Relaxed point defects in GeSiAs2Sb2 (Pbam)

Each is one defect in a periodic cell, named by the atoms that it adds and removes. Nearby atoms may have rearranged, and its site needn't be the most stable one. Unless it was free, the lattice is the bulk crystal's, which may come from another functional.

One interstitial H atom (As24Ge12HSb24Si12, charge +1), loosely relaxed in r2SCAN+rVV10:
73
Lattice="0 10.3022 0 0 0 11.5884 15.8473 0 0" pbc="T T T"
As 5.706 0.3 0.012
Sb 1.587 0.789 0.001
H 7.048 1.063 0.014
Ge 3.958 2.051 0.014
Sb 9.724 4.445 -0.001
As 1.772 5.652 0.008
Ge 3.78 7.077 0.007
Sb 14.138 9.568 -0.001
Si 10.266 0.927 1.922
As 12.493 1.72 1.919
Sb 8.458 2.806 1.909
Si 13.58 6.068 1.926
As 11.348 6.864 1.911
Sb 7.482 7.519 1.944
Sb 15.393 7.937 1.924
Sb 0.415 2.442 1.972
As 4.493 3.466 1.974
Si 2.261 4.281 1.953
As 3.371 8.583 1.957
Si 5.607 9.312 2.071
Ge 11.718 8.383 3.849
As 9.737 9.847 3.845
As 6.126 0.508 3.888
Sb 1.676 0.752 3.853
Ge 4.104 1.929 3.881
Ge 12.1 3.232 3.857
Sb 9.663 4.428 3.879
As 14.083 4.693 3.859
As 1.757 5.652 3.889
Sb 6.199 5.9 3.873
Ge 3.757 7.083 3.89
Sb 14.144 9.574 3.864
Si 10.243 0.918 5.785
As 12.47 1.718 5.775
Sb 0.442 2.392 5.802
Sb 8.413 2.776 5.787
As 4.497 3.444 5.817
Si 2.269 4.25 5.801
Si 13.575 6.077 5.786
As 11.346 6.875 5.773
Sb 7.469 7.548 5.796
Sb 15.397 7.936 5.785
As 3.4 8.619 5.812
Si 5.632 9.401 5.8
As 6.128 0.506 7.717
Sb 1.675 0.754 7.739
Ge 4.106 1.927 7.735
Ge 12.104 3.23 7.714
Sb 9.668 4.426 7.714
As 14.087 4.694 7.708
As 1.765 5.651 7.719
Sb 6.219 5.907 7.717
Ge 3.769 7.079 7.713
Ge 11.721 8.385 7.712
Sb 14.146 9.577 7.721
As 9.737 9.844 7.719
Si 5.616 9.314 9.534
Si 10.264 0.925 9.646
As 12.493 1.716 9.631
Sb 0.413 2.444 9.632
Si 2.263 4.278 9.65
Si 13.586 6.07 9.647
As 11.355 6.868 9.631
Sb 15.396 7.941 9.647
Sb 8.456 2.801 9.662
As 4.494 3.465 9.659
Sb 7.494 7.524 9.669
As 3.383 8.578 9.661
Ge 12.135 3.224 11.578
As 14.11 4.695 11.578
Sb 6.215 5.893 11.587
Ge 11.714 8.373 11.576
As 9.748 9.854 11.578

One interstitial H atom (As24Ge12HSb24Si12, charge -1), loosely relaxed in r2SCAN+rVV10:
73
Lattice="0 10.3022 0 0 0 11.5884 15.8473 0 0" pbc="T T T"
Ge 4.247 1.995 0.003
As 1.814 5.606 0.028
Ge 3.82 7.027 0.011
As 9.72 9.829 0.002
As 6.194 0.495 0.097
Si 10.229 0.921 1.929
As 12.456 1.714 1.918
Sb 0.527 2.333 1.934
Sb 8.395 2.78 1.945
Si 13.569 6.057 1.921
As 11.344 6.867 1.91
Sb 15.397 7.919 1.914
As 3.428 8.575 1.939
As 4.554 3.501 1.98
Si 2.311 4.232 1.952
Sb 7.481 7.546 1.958
Si 5.647 9.403 1.959
As 6.149 0.471 3.874
Sb 1.794 0.706 3.856
Ge 4.193 1.962 3.872
Ge 12.082 3.226 3.859
Sb 9.664 4.428 3.873
As 14.077 4.675 3.855
As 1.776 5.636 3.861
Sb 6.227 5.88 3.857
Ge 3.789 7.072 3.868
Ge 11.719 8.375 3.854
Sb 14.154 9.554 3.865
As 9.735 9.837 3.855
Si 10.228 0.919 5.787
As 12.452 1.716 5.784
Sb 0.518 2.324 5.798
Sb 8.387 2.77 5.77
As 4.534 3.504 5.781
Si 2.293 4.231 5.77
Si 13.568 6.055 5.794
As 11.344 6.866 5.778
Sb 7.475 7.551 5.779
Sb 15.401 7.909 5.792
As 3.423 8.572 5.817
Si 5.642 9.397 5.786
As 6.173 0.493 7.655
Sb 1.847 0.749 7.728
Ge 4.237 2.005 7.735
Ge 12.052 3.226 7.723
Sb 9.609 4.405 7.735
As 14.052 4.668 7.726
As 1.805 5.603 7.708
Ge 3.812 7.025 7.72
Ge 11.724 8.384 7.716
Sb 14.165 9.561 7.73
As 9.728 9.826 7.708
Sb 6.291 5.954 7.767
As 12.44 1.709 9.642
As 11.312 6.876 9.634
H 4.263 0.6 9.662
Si 10.216 0.903 9.65
Sb 0.55 2.362 9.658
Sb 8.376 2.748 9.654
As 4.586 3.544 9.673
Si 2.333 4.257 9.658
Si 13.534 6.057 9.652
Sb 7.301 7.773 9.66
Sb 15.379 7.896 9.656
As 3.281 8.438 9.67
Si 5.298 9.73 9.672
Sb 6.301 5.954 11.535
Sb 1.848 0.752 11.574
Ge 12.061 3.222 11.582
Sb 9.623 4.407 11.585
As 14.057 4.67 11.574
Ge 11.716 8.383 11.575
Sb 14.154 9.569 11.583

One interstitial H atom (As24Ge12HSb24Si12, atomic moments summing to 0.4 μB), loosely relaxed in r2SCAN+rVV10:
73
Lattice="0 10.3022 0 0 0 11.5884 15.8473 0 0" pbc="T T T"
As 5.709 0.289 0.001
H 7.05 1.064 0.002
As 1.762 5.65 0.019
Ge 3.772 7.077 0.016
Ge 3.969 2.062 0.054
Si 10.265 0.93 1.921
As 12.488 1.73 1.914
Sb 8.453 2.805 1.913
Si 13.574 6.078 1.919
As 11.339 6.867 1.906
Sb 7.461 7.495 1.931
Sb 15.397 7.94 1.92
Sb 0.433 2.436 1.961
As 4.511 3.507 2.011
Si 2.271 4.289 1.969
As 3.373 8.601 1.963
Si 5.614 9.313 2.067
Sb 1.68 0.731 3.839
Ge 11.728 8.385 3.848
As 9.742 9.848 3.846
As 6.135 0.498 3.889
Ge 4.113 1.934 3.898
Ge 12.098 3.244 3.856
Sb 9.666 4.446 3.873
As 14.082 4.702 3.852
As 1.748 5.655 3.905
Sb 6.171 5.859 3.859
Ge 3.75 7.084 3.892
Sb 14.154 9.587 3.861
Si 10.249 0.925 5.783
As 12.472 1.727 5.772
Sb 0.453 2.383 5.784
Sb 8.421 2.787 5.788
As 4.505 3.448 5.849
Si 2.274 4.25 5.815
Si 13.569 6.086 5.779
As 11.338 6.876 5.768
Sb 7.44 7.519 5.792
Sb 15.403 7.937 5.78
As 3.394 8.618 5.825
Si 5.628 9.395 5.804
As 6.136 0.493 7.714
Sb 1.682 0.743 7.727
Ge 12.104 3.243 7.715
Sb 9.676 4.446 7.713
As 14.087 4.705 7.703
As 1.753 5.647 7.73
Sb 6.183 5.846 7.699
Ge 3.76 7.066 7.718
Ge 11.733 8.39 7.709
Sb 14.155 9.581 7.719
As 9.747 9.849 7.715
Ge 4.113 1.924 7.767
Si 5.635 9.295 9.526
Si 10.267 0.93 9.646
As 12.491 1.73 9.634
Sb 0.421 2.438 9.617
Si 13.58 6.079 9.641
As 11.348 6.873 9.623
Sb 7.479 7.478 9.638
Sb 15.403 7.942 9.648
Sb 8.454 2.803 9.658
As 4.5 3.482 9.688
Si 2.266 4.279 9.664
As 3.393 8.583 9.664
Sb 1.598 0.78 11.572
Ge 12.121 3.24 11.58
Sb 9.708 4.46 11.586
As 14.101 4.702 11.572
Sb 6.186 5.855 11.577
Ge 11.725 8.374 11.575
Sb 14.146 9.58 11.584
As 9.755 9.854 11.574
